Relaxed structures: P63/mmc WS2(0001) on Fm-3m HfO2(111)

4 cells of WS2(0001) on 3 of HfO2(111), with [2-1-10] along [1-21]; the film is strained by −2.6% and −2.6% in the plane and +1.9% along its normal. The learned potential PET-MAD placed the film on the substrate, for up to three pairs of terminations. DFT then relaxed up to 6 Å on each side of the interface, with the rest of the substrate held and the rest of the film rigid, and the same atoms of each slab alone.

The interface (21 Hf, 42 O, 32 S and 16 W atoms), relaxed in r2SCAN+rVV10:
111
Lattice="0 6.1702 0 -5.3435 -3.0851 0 0 0 57.6" pbc="T T F"
O -5.342 -1.029 6.9
O -3.56 2.056 6.9
O -1.779 5.141 6.9
Hf -3.565 -0.006 7.699
Hf -1.784 3.079 7.699
Hf -0.003 6.164 7.699
O -5.343 1.027 8.431
O -1.78 1.027 8.431
O -3.561 4.112 8.431
O -3.562 -0.002 9.833
O -1.781 3.083 9.833
O 0 6.168 9.833
Hf -3.568 -2.059 10.575
Hf -1.787 1.026 10.575
Hf -0.006 4.111 10.575
O -3.563 2.055 11.303
O 0 2.055 11.303
O -1.782 5.14 11.303
O -3.562 -2.057 12.77
O -1.781 1.028 12.77
O 0 4.114 12.77
Hf -1.781 -1.028 13.497
Hf -3.562 2.057 13.497
Hf 0 2.057 13.497
O -3.562 0 14.224
O 0 0 14.224
O -1.781 3.085 14.224
O -1.781 -1.028 15.679
O -3.562 2.057 15.679
O 0 2.057 15.679
Hf -3.562 0 16.406
Hf 0 0 16.406
Hf -1.781 3.085 16.406
O -3.562 -2.057 17.133
O -1.781 1.028 17.133
O 0 4.114 17.133
O -3.562 0 18.587
O 0 0 18.587
O -1.781 3.085 18.587
Hf -3.562 -2.057 19.314
Hf -1.781 1.028 19.314
Hf 0 4.114 19.314
O -1.781 -1.028 20.042
O -3.562 2.057 20.042
O 0 2.057 20.042
O -3.561 -2.056 21.51
O -1.782 1.027 21.51
O -0.001 4.114 21.51
Hf -5.343 -1.028 22.243
Hf -1.781 -1.028 22.236
Hf -3.562 2.056 22.243
O -5.341 -3.084 22.977
O -3.564 0.001 22.98
O -1.781 3.083 22.977
O -3.563 2.059 24.382
O -0.002 2.055 24.382
O -1.779 5.141 24.368
Hf -3.558 -0.003 25.113
Hf -0.005 -0.003 25.108
Hf -1.78 3.091 25.108
O -3.55 -2.047 25.889
O -1.783 1.013 25.889
O -0.01 4.119 25.89
S -1.725 5.119 28.849
S -4.387 0.485 28.855
S -1.724 2.046 28.857
S -4.407 3.571 28.857
W -3.506 -1.056 30.446
W -0.839 0.493 30.447
W -3.506 2.034 30.447
W -0.83 3.58 30.446
S -4.393 0.489 32.039
S -1.724 2.039 32.04
S -4.401 3.575 32.04
S -1.725 5.119 32.039
S -3.506 -1.051 35.153
S -0.835 0.492 35.153
S -3.506 2.034 35.153
S -0.835 3.577 35.153
W -4.396 0.491 36.743
W -1.724 2.034 36.743
W -4.396 3.576 36.743
W -1.724 5.119 36.743
S -3.506 -1.051 38.333
S -0.834 0.492 38.333
S -3.506 2.034 38.333
S -0.834 3.577 38.333
S -4.399 0.492 41.482
S -1.727 2.034 41.482
S -4.399 3.577 41.482
S -1.727 5.119 41.482
W -3.51 -1.05 43.07
W -0.838 0.492 43.07
W -3.51 2.035 43.07
W -0.838 3.577 43.07
S -4.398 0.492 44.659
S -1.727 2.034 44.659
S -4.398 3.577 44.659
S -1.727 5.12 44.659
S -3.509 -1.047 47.72
S -0.838 0.495 47.72
S -3.509 2.038 47.72
S -0.838 3.58 47.72
W -4.399 0.493 49.309
W -1.728 2.036 49.309
W -4.399 3.578 49.309
W -1.728 5.121 49.309
S -3.508 -1.048 50.899
S -0.836 0.494 50.899
S -3.508 2.037 50.899
S -0.836 3.579 50.899

The strained slab of P63/mmc WS2(0001) alone (32 S and 16 W atoms), relaxed in r2SCAN+rVV10:
48
Lattice="0 6.1702 0 -5.3435 -3.0851 0 0 0 35.84" pbc="T T F"
S -4.394 0.495 6.926
S -1.723 2.037 6.926
S -4.394 3.58 6.926
S -1.722 5.122 6.926
W -3.506 -1.048 8.516
W -0.835 0.494 8.516
W -3.506 2.037 8.516
W -0.835 3.579 8.516
S -4.396 0.494 10.105
S -1.724 2.037 10.105
S -4.396 3.58 10.105
S -1.724 5.122 10.105
S -3.508 -1.043 13.168
S -0.836 0.5 13.168
S -3.508 2.042 13.168
S -0.836 3.585 13.168
W -4.397 0.499 14.757
W -1.726 2.042 14.757
W -4.397 3.584 14.757
W -1.726 5.127 14.757
S -3.507 -1.043 16.347
S -0.836 0.5 16.347
S -3.507 2.042 16.347
S -0.836 3.585 16.347
S -4.4 0.5 19.496
S -1.728 2.042 19.496
S -4.4 3.585 19.496
S -1.728 5.127 19.496
W -3.511 -1.042 21.084
W -0.839 0.5 21.084
W -3.511 2.043 21.084
W -0.839 3.585 21.084
S -4.4 0.5 22.673
S -1.728 2.042 22.673
S -4.4 3.585 22.673
S -1.728 5.128 22.673
S -3.511 -1.04 25.734
S -0.839 0.503 25.734
S -3.511 2.046 25.734
S -0.839 3.588 25.734
W -4.401 0.501 27.324
W -1.729 2.044 27.324
W -4.401 3.586 27.324
W -1.729 5.129 27.324
S -3.509 -1.04 28.914
S -0.837 0.502 28.914
S -3.509 2.045 28.914
S -0.837 3.587 28.914
